Relaxed structures: amorphous In52Zn25Zr13W10 oxide

A learned potential made each cell by melting and quenching, and DFT then relaxed it at 0 K.

A cell of the glass, with its volume free (In20O62W4Zn10Zr5), relaxed in r2SCAN+rVV10:
101
Lattice="11.0005 0 0 0 11.0005 0 0 0 11.0005" pbc="T T T"
O 0.336 3.762 0.173
O 5.838 5.201 0.354
O 5.075 7.877 0.376
In 6.802 3.395 0.536
O 2.532 6.909 0.541
O 6.571 10.087 0.535
O 2.188 1.543 0.663
O 2.942 4.065 0.795
O 0.758 9.875 0.833
O 7.87 1.596 0.949
In 10.322 8.32 0.976
In 4.172 5.929 1.332
O 5.15 2.253 1.416
O 8.553 4.234 1.373
Zr 2.56 8.797 1.394
O 4.171 10.258 1.39
W 1.378 3.369 1.582
Zn 6.313 0.677 1.824
O 9.908 6.453 1.759
O 9.293 10.091 1.921
O 0.028 2.097 2.209
Zn 9.075 2.485 2.249
In 5.835 8.764 2.237
Zn 8.198 5.878 2.405
In 0.095 0.039 2.545
In 3.371 0.781 2.596
O 0.99 4.767 2.646
O 0.864 7.962 2.602
O 3.912 7.98 2.814
O 6.708 6.924 2.877
O 2.507 2.671 3.114
O 1.996 10.314 3.108
O 4.376 5.254 3.277
O 6.469 10.424 3.326
Zr 0.12 6.338 3.649
Zn 8.415 10.536 3.698
O 8.369 1.65 3.832
In 4.419 3.302 4.007
O 4.641 1.239 4.156
O 6.511 3.781 4.197
O 9.149 6.103 4.321
Zn 3.589 6.767 4.271
Zn 1.366 8.99 4.44
O 10.347 10.624 4.465
In 6.25 5.8 4.587
O 8.187 8.726 4.635
O 1.841 6.989 4.835
Zn 1.661 3.272 5.057
O 10.69 7.957 5.129
Zn 5.458 10.808 5.057
O 0.896 1.539 5.172
Zr 7.43 2.415 5.446
O 0.466 4.765 5.429
O 3.365 3.763 5.748
W 8.965 7.536 5.65
O 4.666 6.429 5.864
O 2.545 9.677 5.922
W 10.628 0.645 6.087
O 6.035 9.416 6.159
O 8.749 0.654 6.267
O 7.426 6.478 6.278
O 8.566 3.648 6.428
O 6.233 1.077 6.597
In 1.174 6.388 6.708
Zn 10.369 4.116 6.911
O 6.067 3.638 7.01
O 10.074 6.399 7.144
O 0.257 10.337 7.102
In 5.498 7.779 7.24
O 8.816 8.676 7.207
O 10.663 2.079 7.34
In 4.186 4.715 7.416
In 7.451 10.267 7.441
W 2.264 9.631 7.672
In 7.616 4.907 7.957
O 1.2 8.195 8.1
O 2.448 5.699 8.173
O 3.898 9 8.158
O 2.201 0.275 8.448
Zr 5.929 2.036 8.385
O 5.662 6.025 8.427
In 9.8 7.691 8.807
O 4.261 3.164 8.901
O 9.697 4.176 8.855
O 7.722 0.675 8.96
In 9.325 2.149 8.996
O 6.349 8.845 8.981
O 7.241 3.219 9.453
O 8.28 6.256 9.605
O 4.922 0.757 9.727
Zn 1.908 6.522 9.801
In 6.429 6.906 10.177
In 1.228 0.188 10.315
O 10.279 0.859 10.272
O 0.03 6.812 10.264
O 9.241 8.963 10.311
Zr 4.878 9.802 10.255
O 2.8 9.531 10.406
In 3.858 2.418 10.739
In 9.81 5.162 10.79
In 8.486 10.791 10.939

A cell of the glass, with its volume free (In20O61W4Zn9Zr5), relaxed in r2SCAN+rVV10:
99
Lattice="10.9176 0 0 0 10.9176 0 0 0 10.9176" pbc="T T T"
O 6.614 7.948 0.087
O 0.902 5.997 0.185
O 6.252 0.135 0.483
O 3.743 7.564 0.576
In 5.048 9.204 0.803
O 9.366 8.271 1.031
O 0.967 8.574 1.007
Zn 5.695 4.19 1.176
O 10.286 3.252 1.357
O 4.245 2.959 1.501
Zn 10.691 5.124 1.52
O 8.724 5.527 1.59
Zr 7.684 7.418 1.741
O 4 10.714 1.741
Zr 2.143 7.074 1.798
O 6.995 2.846 1.911
O 2.587 4.82 2.019
In 5.58 1.275 2.183
O 6.327 5.721 2.178
O 2.016 1.923 2.295
In 2.124 10.661 2.474
O 10.904 10.826 2.534
O 6.019 8.457 2.609
Zr 10.528 8.83 2.758
In 10.875 2.065 2.895
O 0.258 6.511 2.882
W 2.977 3.408 3.069
In 7.884 4.205 3.18
O 3.542 7.059 3.268
O 1.729 8.71 3.312
O 8.424 8.498 3.431
O 6.62 10.91 3.526
O 4.452 2.076 3.894
In 5.214 6.132 3.855
O 1.434 3.543 4.113
O 9.711 3.716 4.064
W 6.571 9.268 4.277
O 3.86 4.42 4.374
O 2.304 0.222 4.553
In 0.202 5.291 4.618
O 6.621 4.796 4.801
O 10.484 1.322 4.85
O 4.816 9.458 4.945
O 6.608 7.43 4.967
In 2.952 8.031 5.007
O 10.511 9.027 4.985
O 7.735 2.443 5.098
Zn 5.72 3.115 5.329
In 4.123 0.52 5.376
Zn 8.931 8.09 5.638
O 1.685 6.371 5.677
In 0.741 10.553 5.713
W 9.346 2.378 5.819
O 7.552 9.757 5.799
O 9.868 6.316 5.884
O 4.385 6.655 5.95
O 5.613 1.456 6.422
In 3.119 4.992 6.373
O 10.031 3.776 6.694
Zr 6.311 6.112 6.664
O 2.039 9.006 6.699
O 5.024 4.294 6.963
Zn 0.649 7.546 7.028
O 8.983 1.171 7.147
O 8.042 7.214 7.212
In 7.067 0.319 7.309
O 3.396 0.115 7.386
O 0.621 0.777 7.449
O 1.954 3.73 7.451
O 7.477 4.65 7.748
Zr 9.337 5.535 7.75
In 2.26 1.827 8.228
O 0.3 6.202 8.37
O 5.736 7.026 8.418
O 10.536 8.712 8.474
W 2.977 9.5 8.48
In 5.806 3.365 8.614
O 2.898 7.709 8.733
In 10.147 10.7 8.66
O 7.926 10.05 8.828
O 6.795 1.583 9.042
In 7.47 8.062 9.087
O 4.098 2.139 9.323
In 1.292 4.722 9.353
O 4.576 9.732 9.442
O 9.839 4.046 9.465
O 1.802 10.232 9.531
O 8.85 6.578 9.688
Zn 5.164 0.662 9.824
O 3.359 4.813 9.824
In 4.404 6.529 9.851
O 1.455 2.677 10.033
O 6.22 4.601 10.298
In 10.725 7.661 10.301
O 9.698 0.76 10.383
Zn 7.851 0.519 10.46
Zn 10.496 2.46 10.523
In 8.268 4.74 10.581
Zn 3.21 3.105 10.817

A cell of the glass, with its volume free (In20O62W4Zn10Zr5), relaxed in r2SCAN+rVV10:
101
Lattice="10.8742 0 0 0 10.8742 0 0 0 10.8742" pbc="T T T"
Zn 9.465 7.738 0.068
O 5.501 1.27 0.193
O 8.433 5.992 0.169
O 0.244 6.674 0.178
O 8.183 0.171 0.267
W 4.079 5.213 0.386
O 7.915 3.146 0.685
O 2.279 4.762 0.659
O 10.76 3.915 0.804
In 0.424 10.479 0.906
In 3.681 0.477 1.074
In 6.515 7.083 1.137
Zn 9.769 2.361 1.422
O 4.265 6.686 1.388
O 4.635 3.846 1.463
O 9.897 8.976 1.459
O 6.669 9.118 1.621
O 2.197 2.173 1.773
In 6.255 2.394 1.82
O 2.238 10.118 1.847
Zn 8.533 4.865 1.943
In 0.827 5.614 1.909
Zr 8.303 10.223 2.235
O 10.069 0.652 2.305
O 6.832 5.613 2.574
O 4.564 1.347 2.761
O 9.859 5.992 2.879
O 1.578 7.31 2.934
O 7.378 0.984 3.074
In 3.28 3.179 3.228
O 9.412 3.261 3.22
Zn 10.365 7.91 3.194
O 6.396 3.314 3.736
O 1.549 4.491 3.703
In 2.291 9.227 3.7
O 8.558 8.907 3.806
O 4.303 4.99 3.995
Zn 10.831 0.659 4.06
O 0.308 9.566 4.169
Zn 5.038 0.66 4.422
Zr 8.143 2.319 4.484
In 10.305 4.676 4.527
W 6.136 5.156 4.489
In 2.599 6.201 4.516
O 3.611 8.005 4.709
O 6.269 6.928 4.784
Zn 7.04 8.64 4.944
O 1.23 1.64 5.007
O 3.934 2.315 5.113
O 8.021 4.702 5.063
O 0.214 6.617 5.107
O 9.138 0.639 5.223
O 3.13 10.653 5.249
Zn 9.682 9.561 5.402
O 5.987 10.28 5.462
W 2.636 1.558 6.153
O 9.793 3.48 6.208
O 5.833 4.654 6.221
O 7.216 2.256 6.321
In 4.311 9.14 6.274
O 2.081 6.103 6.605
O 8.214 9.131 6.641
In 7.469 0.252 6.89
W 0.266 7.04 6.886
O 0.268 8.841 6.941
O 2.259 3.144 6.962
O 9.402 6.668 7.037
Zr 7.742 4.105 7.106
O 3.87 0.925 7.538
O 5.78 8.162 7.463
O 1.149 0.671 7.624
In 10.75 2.427 7.731
O 3.086 8.76 7.915
Zr 7.683 7.709 8.127
O 9.24 0.883 8.169
In 2.521 4.882 8.236
O 7.423 5.754 8.272
O 0.618 6.348 8.578
In 10.453 10.14 8.561
O 6.515 0.41 8.741
O 9.119 3.621 8.832
O 6.626 3.151 8.858
In 2.685 10.525 8.895
In 4.874 2.046 9.114
O 0.908 3.746 9.074
In 4.58 7.916 9.195
O 9.163 8.617 9.236
O 3.686 3.808 9.647
O 3.186 6.458 9.705
In 8.08 1.784 9.763
In 10.246 5.037 9.946
O 1.065 9.484 9.931
Zn 7.28 4.651 10.006
Zn 1.556 7.571 9.977
O 6.571 8.055 9.997
O 2.912 1.3 10.122
O 5.65 5.575 10.387
O 4.229 9.718 10.358
In 6.345 10.139 10.538
O 0.1 1.369 10.629
Zr 1.626 2.785 10.828

A cell of the glass, with its volume free (In20O62W4Zn10Zr5), relaxed in r2SCAN+rVV10:
101
Lattice="10.948 0 0 0 10.948 0 0 0 10.948" pbc="T T T"
O 5.547 2.515 0.046
O 0.391 4.602 0.024
In 8.49 7.822 0.1
O 1.093 10.588 0.241
O 2.823 2.094 0.32
O 10.488 2.037 0.488
O 3.455 5.055 0.565
O 8.239 3.72 0.668
Zr 5.203 9.131 0.713
W 0.249 6.155 0.855
O 1.759 7.267 0.856
O 6.654 7.684 1.018
Zn 4.314 3.394 1.168
O 9.548 9.207 1.207
O 9.532 6.346 1.643
In 2.124 0.656 1.734
O 8.811 0.755 1.734
W 9.096 2.6 1.742
O 6.478 10.18 1.868
O 3.911 10.496 1.948
O 4.273 7.897 2.117
Zr 3.228 6.116 2.314
O 1.011 5.62 2.49
O 5.155 5.389 2.589
In 8.412 9.874 2.8
O 10.169 3.514 2.873
In 5.527 0.678 3.042
O 4.765 2.586 2.965
In 6.372 7.015 3.024
O 7.736 2.585 3.149
Zn 9.213 5.224 3.196
O 1.848 1.961 3.283
O 1.619 10.092 3.502
In 3.566 9.146 3.733
In 6.11 3.998 3.927
O 3.067 4.822 3.942
O 7.537 5.504 3.939
O 7.677 8.29 4.03
O 10.151 8.932 3.98
Zn 3.239 2.921 4.217
O 2.652 7.286 4.18
O 7.22 0.026 4.278
O 10.141 0.626 4.534
In 1.17 5.416 4.557
Zn 0.645 2.003 4.771
O 5.179 7.945 4.779
W 0.345 10.095 4.773
O 4.475 10.732 4.792
O 10.085 5.786 4.938
In 8.109 1.664 5.076
In 9.088 7.545 5.484
O 6.289 2.621 5.571
In 6.565 9.422 5.559
O 0.79 3.621 5.742
O 5.227 4.991 5.678
Zr 3.98 6.547 5.725
O 1.381 0.478 6.014
O 0.75 8.937 6.075
Zn 3.501 0.754 6.162
O 3.411 2.743 6.201
Zn 9.872 4.318 6.207
O 2.132 5.757 6.389
O 8.693 9.436 6.36
O 9.139 2.585 6.516
O 7.332 6.867 6.818
O 3.431 8.047 7.078
Zr 5.236 3.465 7.162
O 10.194 7.211 7.422
O 6.045 9.983 7.422
In 1.418 7.452 7.542
Zr 1.834 3.955 7.631
O 4.818 5.847 8.024
O 10.485 4.302 8.1
In 9.732 9.165 8.133
In 1.319 0.179 8.17
O 3.364 0.218 8.156
O 5.781 1.814 8.213
W 6.689 6.314 8.373
In 9.799 2.32 8.478
O 6.818 4.39 8.48
In 4.403 9.255 8.459
O 3.582 3.556 8.627
O 10.264 0.236 8.653
O 1.071 2.302 8.714
O 1.754 5.742 8.838
O 0.983 9.083 8.794
In 6.975 0.145 8.923
Zn 10.015 5.919 8.92
O 6.031 7.75 9.244
O 8.154 6.311 9.549
In 4.198 1.621 9.671
O 8.246 1.64 9.662
In 3.563 6.074 9.747
O 8.396 9.58 9.706
Zn 7.038 3.173 10.058
O 5.261 10.522 10.097
O 3.614 8.237 10.182
O 10.517 7.19 10.354
Zn 1.729 8.859 10.641
Zn 1.166 2.841 10.681
In 9.908 10.897 10.914

A cell of the glass, with its volume free (In20O61W4Zn9Zr5), relaxed in r2SCAN+rVV10:
99
Lattice="10.9036 0 0 0 10.9036 0 0 0 10.9036" pbc="T T T"
In 7.729 1.811 0.038
O 5.276 8.38 0.044
O 8.113 6.072 0.332
In 4.328 6.135 0.558
O 0.339 4.038 0.695
O 1.26 0.918 0.815
In 8.916 7.907 0.999
O 3.461 10.378 1.007
O 8.106 3.513 1.239
O 9.345 1.118 1.256
Zn 2.139 4.273 1.283
O 2.915 7.62 1.286
O 4.25 1.938 1.53
O 6.715 0.527 1.558
W 7.175 4.999 1.641
O 10.279 9.418 1.621
In 5.588 9.7 1.627
W 2.754 1.058 1.918
In 10.785 2.474 1.91
O 10.302 6.631 1.948
O 5.828 6.384 2.02
O 3.336 5.314 2.381
O 7.523 8.729 2.385
O 1.993 2.695 2.503
Zn 5.94 1.906 2.644
O 6.051 3.841 2.694
In 9.132 10.502 2.941
O 8.028 5.85 3.041
O 9.985 3.966 3.313
Zr 3.127 7.315 3.268
O 4.861 8.617 3.252
W 10.385 5.75 3.462
O 2.735 0.345 3.612
O 10.716 1.228 3.618
Zn 4.462 4.449 3.631
O 1.21 6.083 3.799
Zr 6.453 7.328 3.857
O 8.192 0.529 4.539
O 5.572 1.583 4.533
O 4.529 6.465 4.514
O 10.459 9.577 4.585
O 2.289 8.486 4.694
O 9.677 6.575 4.919
In 1.014 0.16 5.048
In 9.73 2.476 4.95
Zn 3.819 1.232 5.191
O 7.156 8.789 5.19
Zn 0.431 8.043 5.292
In 6.396 10.729 5.443
O 4.7 3.952 5.462
O 0.259 3.922 5.714
O 6.694 6.13 5.658
Zn 9.194 10.275 5.908
O 4.423 10.383 6.031
O 2.229 1.594 6.141
In 6.439 3.025 6.153
O 8.476 3.369 6.345
O 10.227 0.973 6.418
Zr 3.271 8.803 6.526
Zr 4.758 5.711 6.551
In 10.249 5.406 6.8
O 3.029 6.746 6.809
O 1.604 9.954 6.849
In 7.639 7.527 6.875
O 0.409 7.242 6.998
O 6.782 1.162 7.108
In 1.679 3.34 7.126
O 5.214 7.928 7.148
O 8.938 9.131 7.408
O 3.397 4.356 7.798
In 9.24 1.987 7.958
O 5.967 4.428 7.96
O 8.824 6.173 7.969
In 1.943 0.576 8.276
O 0.649 4.799 8.382
Zn 5.436 0.82 8.526
O 0.54 2.149 8.604
In 10.704 8.357 8.595
O 3.677 1.685 8.747
In 2.263 6.05 8.707
O 3.55 9.189 8.737
O 6.833 7.314 8.959
Zn 8.031 9.875 8.978
O 6.126 9.966 8.958
W 5.272 8.276 9.088
In 7.577 5.164 9.309
O 8.835 3.429 9.447
Zr 4.591 3.527 9.406
O 4.224 6.673 9.373
O 8.853 0.633 9.513
O 0.946 10.096 9.545
O 6.04 2.166 9.843
Zn 10.813 3.726 9.817
O 1.249 7.435 9.83
O 9.279 8.848 10.079
O 3.186 4.495 10.535
In 2.421 8.964 10.674
O 5.955 4.747 10.822
In 10.391 10.712 10.882

A cell of the glass, with its volume free (In20O59W3Zn10Zr5), relaxed in r2SCAN+rVV10:
97
Lattice="10.6815 0 0 0 10.6815 0 0 0 10.6815" pbc="T T T"
In 10.143 0.499 0.318
In 9.253 4.582 0.329
O 6.095 6.876 0.331
O 1.664 0.598 0.503
O 10.255 2.731 0.481
Zn 6.844 3.124 0.469
Zn 10.448 7.52 0.552
Zr 7.284 8.514 0.565
O 2.465 3.175 0.919
O 2.715 6.345 1.045
O 5.302 3.983 1.485
In 5.643 0.52 1.599
O 10.572 5.668 1.634
O 7.378 1.801 1.739
O 8.8 7.677 1.684
W 3.151 8.246 1.67
O 7.899 4.907 1.989
In 5.87 5.81 2.111
O 3.741 9.988 2.11
Zr 2.388 1.37 2.171
In 1.68 4.74 2.163
O 1.518 8.344 2.415
O 6.731 9.563 2.392
O 10.168 0.084 2.621
O 4.489 7.438 2.619
O 4.273 1.724 2.873
O 1.28 2.731 3.166
Zr 9.239 6.246 3.234
In 7.393 3.12 3.306
Zn 8.363 10.099 3.351
In 10.113 1.928 3.701
O 6.929 6.756 3.695
O 9.313 3.89 3.831
O 3.016 4.884 3.868
Zn 5.995 8.488 3.928
O 2.105 0.287 4.012
O 0.648 5.799 3.965
In 0.624 9.381 4.006
O 8.137 1.279 4.221
O 9.653 8.152 4.165
Zn 4.045 10.626 4.315
O 5.93 4.131 4.373
In 4.157 3.102 4.549
O 7.406 9.495 5.048
O 4.488 8.945 5.054
W 2.038 5.897 5.216
O 1.944 7.714 5.328
O 5.097 1.253 5.426
O 8.72 5.916 5.413
In 6.567 5.705 5.539
Zn 1.6 1.294 5.664
O 10.563 2.146 5.821
In 9.707 4.067 5.894
In 7.093 0.671 5.988
In 8.518 8.063 6.021
O 0.441 10.268 5.977
O 2.927 2.606 6.188
O 3.477 5.445 6.302
O 7.961 2.739 6.448
O 0.851 5.131 6.402
O 6.564 7.379 6.789
In 4.792 8.702 7.051
In 1.297 8.811 7.135
Zn 10.012 0.872 7.274
In 4.104 1.224 7.446
O 10 7.926 7.426
O 6.596 4.887 7.486
O 5.696 10.473 7.659
O 8.343 10.634 7.653
Zn 3.069 4.144 7.753
O 2.912 10.053 7.809
O 9.332 4.22 7.982
O 6.009 2.305 8.06
W 7.549 3.367 8.156
In 0.059 5.945 8.279
O 1.727 7.23 8.304
O 4.641 7.462 8.624
O 0.346 0.951 8.919
O 3.155 2.405 8.879
Zr 6.313 6.418 8.945
Zn 9.249 9.022 8.918
O 1.588 4.639 9.085
O 4.454 4.989 9.218
O 7.568 8.02 9.239
Zr 6.805 0.433 9.287
O 8.125 2.136 9.423
In 3.048 6.494 9.645
Zn 1.913 10.045 9.651
In 1.204 2.676 9.776
O 7.323 4.52 9.822
O 9.648 6.287 9.931
O 0.141 9.14 10.188
O 5.48 1.7 10.504
In 4.214 3.385 10.48
O 8.367 10.259 10.475
O 3.07 8.614 10.587
O 5.841 9.873 10.571
